Relaxed structures: C2/c YNbO4(22-1) on Fm-3m CaF2(111)

1 cell of YNbO4(22-1) on 4 of CaF2(111), with [1-10] along [1-21]; the film is strained by +2.9% and +0.4% in the plane and −1.1% along its normal. The learned potential PET-MAD placed the film on the substrate, for up to three pairs of terminations. DFT then relaxed up to 6 Å on each side of the interface, with the rest of the substrate held and the rest of the film rigid, and the same atoms of each slab alone.

The interface (24 Ca, 48 F, 14 Nb, 56 O and 14 Y atoms), relaxed in r2SCAN+rVV10:
156
Lattice="0 6.6465 0 -7.6747 0 0 0 0 53.76" pbc="T T F"
F -7.67 0.002 7.432
F -3.833 0.002 7.432
F -5.752 3.325 7.432
F -1.914 3.325 7.432
Ca -5.754 1.106 8.241
Ca -1.917 1.106 8.241
Ca -7.673 4.429 8.241
Ca -3.835 4.429 8.241
F -7.67 2.216 9.031
F -3.833 2.216 9.031
F -5.752 5.539 9.031
F -1.914 5.539 9.031
F -5.756 1.107 10.574
F -1.918 1.107 10.574
F -3.837 4.431 10.574
F 0 4.431 10.574
Ca -3.841 2.215 11.358
Ca -0.004 2.215 11.358
Ca -5.76 5.538 11.358
Ca -1.922 5.538 11.358
F -5.756 3.322 12.146
F -1.919 3.322 12.146
F -3.837 6.645 12.146
F 0 6.645 12.146
F -3.837 2.216 13.717
F 0 2.216 13.717
F -5.756 5.539 13.717
F -1.919 5.539 13.717
Ca -3.837 0 14.501
Ca 0 0 14.501
Ca -5.756 3.323 14.501
Ca -1.919 3.323 14.501
F -5.756 1.108 15.284
F -1.919 1.108 15.284
F -3.837 4.431 15.284
F 0 4.431 15.284
F -3.837 0 16.851
F 0 0 16.851
F -5.756 3.323 16.851
F -1.919 3.323 16.851
Ca -5.756 1.108 17.634
Ca -1.919 1.108 17.634
Ca -3.837 4.431 17.634
Ca 0 4.431 17.634
F -3.837 2.216 18.417
F 0 2.216 18.417
F -5.756 5.539 18.417
F -1.919 5.539 18.417
F -1.92 1.115 19.934
F -5.751 1.149 19.994
F -3.839 4.405 19.957
F -0.003 4.414 19.996
Ca -5.734 5.521 20.722
Ca -3.824 2.171 20.787
Ca -0.05 2.231 20.775
Ca -1.907 5.583 20.774
F -1.998 3.384 21.511
F -7.585 6.642 21.467
F -3.872 6.551 21.508
F -5.72 3.374 21.607
F -1.935 1.069 22.668
F -7.598 2.469 23.213
F -1.751 5.275 23.249
F -5.719 5.694 23.172
F -4.129 2.101 23.356
Ca -0.089 0.149 23.705
Ca -2.028 3.073 23.806
Ca -3.611 6.582 23.812
Ca -5.791 3.505 23.927
F -3.8 4.352 24.578
F -6.159 1.195 25.039
F -7.396 4.892 25.03
O -1.776 1.089 25.274
O -4.014 6.218 26.332
O -2.028 3.672 26.376
O -5.409 3.552 26.588
Nb -3.734 4.46 26.835
Y -5.527 1.222 27.103
Nb -1.797 1.347 27.067
Y -7.623 4.434 27.133
O -0.061 2.133 27.47
O -3.521 1.903 27.718
O -1.353 6.258 27.665
O -6.097 5.913 28.198
O -3.452 4.543 28.684
O -5.886 1.777 29.317
O -0.34 4.118 29.313
O -1.716 1.578 29.587
Nb -7.668 2.358 29.826
Y -1.933 5.855 29.912
Y -3.805 2.62 29.954
Nb -5.77 6.036 30.047
O -4.045 0.175 30.356
O -7.507 0.015 30.594
O -5.446 4.306 30.621
O -2.33 3.951 31.182
O -7.391 2.553 31.634
O -4.276 2.183 32.175
O -2.184 6.463 32.211
O -5.668 6.309 32.447
Nb -3.935 0.444 32.736
Y -0.106 0.649 32.882
Y -5.871 3.889 32.856
Nb -2.041 4.094 33.003
O -0.307 4.873 33.291
O -3.792 4.718 33.529
O -1.697 2.355 33.563
O -6.254 1.982 34.104
O -3.657 0.604 34.56
O -0.542 0.235 35.101
O -6.125 4.515 35.137
O -1.934 4.36 35.374
Nb -0.201 5.142 35.662
Y -2.137 1.94 35.782
Y -4.047 5.347 35.808
Nb -5.981 2.145 35.929
O -4.248 2.925 36.217
O -5.638 0.407 36.489
O -0.058 2.77 36.455
O -2.52 0.034 37.03
O -7.598 5.303 37.487
O -4.482 4.933 38.027
O -2.391 2.566 38.064
O -5.874 2.412 38.3
Nb -4.142 3.194 38.588
Y -0.313 3.399 38.734
Y -6.077 6.638 38.708
Nb -2.247 0.197 38.855
O -0.514 0.976 39.143
O -3.999 0.821 39.381
O -1.903 5.105 39.416
O -6.46 4.732 39.956
O -3.864 3.354 40.413
O -6.355 0.625 40.997
O -0.71 2.988 40.967
O -2.131 0.464 41.238
Nb -0.409 1.259 41.552
Y -2.387 4.682 41.624
Y -4.245 1.422 41.681
Nb -6.184 4.937 41.761
O -4.472 5.702 41.96
O -5.818 3.184 42.33
O -0.297 5.513 42.295
O -2.672 2.729 42.846
O -0.031 1.363 43.398
O -4.823 1.04 43.898
O -2.634 5.345 43.902
O -6.144 5.143 44.173
Y -6.166 2.869 44.44
Y -0.669 6.025 44.45
Nb -4.394 5.955 44.606
Nb -2.391 2.84 44.686
O -0.708 3.745 45.05
O -4.099 3.486 45.236
O -2.01 1.143 45.263
O -4.486 6.236 46.299

The strained slab of C2/c YNbO4(22-1) alone (14 Nb, 56 O and 14 Y atoms), relaxed in r2SCAN+rVV10:
84
Lattice="0 6.6465 0 -7.6747 0 0 0 0 34.56" pbc="T T F"
O -1.712 1.074 6.785
O -4.145 6.151 7.832
O -2.077 3.785 7.884
O -5.455 3.548 8.043
Nb -3.784 4.454 8.407
Nb -1.791 1.346 8.478
Y -5.507 1.27 8.622
Y -0.008 4.425 8.638
O -0.031 2.142 8.921
O -3.549 1.941 9.194
O -1.353 6.255 9.173
O -6.132 5.921 9.68
O -3.515 4.573 10.247
O -5.873 1.765 10.783
O -0.348 4.106 10.752
O -1.708 1.59 11.123
Nb -7.663 2.345 11.313
Y -1.929 5.875 11.393
Y -3.79 2.611 11.452
Nb -5.762 6.026 11.524
O -4.045 0.178 11.847
O -7.494 0.021 12.074
O -5.478 4.294 12.108
O -2.313 3.956 12.666
O -7.386 2.553 13.119
O -4.27 2.183 13.66
O -2.179 6.463 13.697
O -5.662 6.309 13.933
Nb -3.93 0.445 14.221
Y -5.865 3.889 14.341
Y -0.101 0.649 14.367
Nb -2.035 4.094 14.488
O -0.302 4.873 14.776
O -1.691 2.356 15.048
O -3.787 4.718 15.014
O -6.248 1.983 15.589
O -3.652 0.605 16.046
O -0.536 0.235 16.586
O -6.12 4.515 16.623
O -1.928 4.361 16.859
Nb -0.196 5.143 17.147
Y -2.131 1.941 17.267
Y -4.041 5.347 17.293
Nb -5.976 2.146 17.415
O -4.242 2.925 17.703
O -0.052 2.77 17.94
O -5.632 0.407 17.975
O -2.514 0.034 18.515
O -7.592 5.303 18.972
O -2.385 2.567 19.549
O -4.477 4.933 19.512
O -5.869 2.412 19.785
Nb -4.136 3.195 20.073
Y -0.307 3.399 20.22
Y -6.072 6.639 20.194
Nb -2.242 0.198 20.341
O -0.508 0.977 20.629
O -3.993 0.822 20.866
O -1.898 5.106 20.901
O -6.455 4.733 21.442
O -3.858 3.355 21.898
O -6.349 0.626 22.483
O -0.704 2.988 22.452
O -2.125 0.465 22.724
Nb -0.403 1.259 23.038
Y -2.381 4.683 23.11
Y -4.24 1.423 23.166
Nb -6.178 4.938 23.246
O -4.466 5.702 23.445
O -5.812 3.184 23.815
O -0.292 5.513 23.781
O -2.666 2.729 24.332
O -0.025 1.364 24.884
O -4.817 1.04 25.383
O -2.629 5.345 25.388
O -6.138 5.143 25.658
Y -6.161 2.869 25.925
Y -0.663 6.025 25.935
Nb -4.389 5.955 26.091
Nb -2.386 2.841 26.172
O -0.703 3.745 26.536
O -2.004 1.144 26.748
O -4.093 3.486 26.722
O -4.481 6.237 27.784
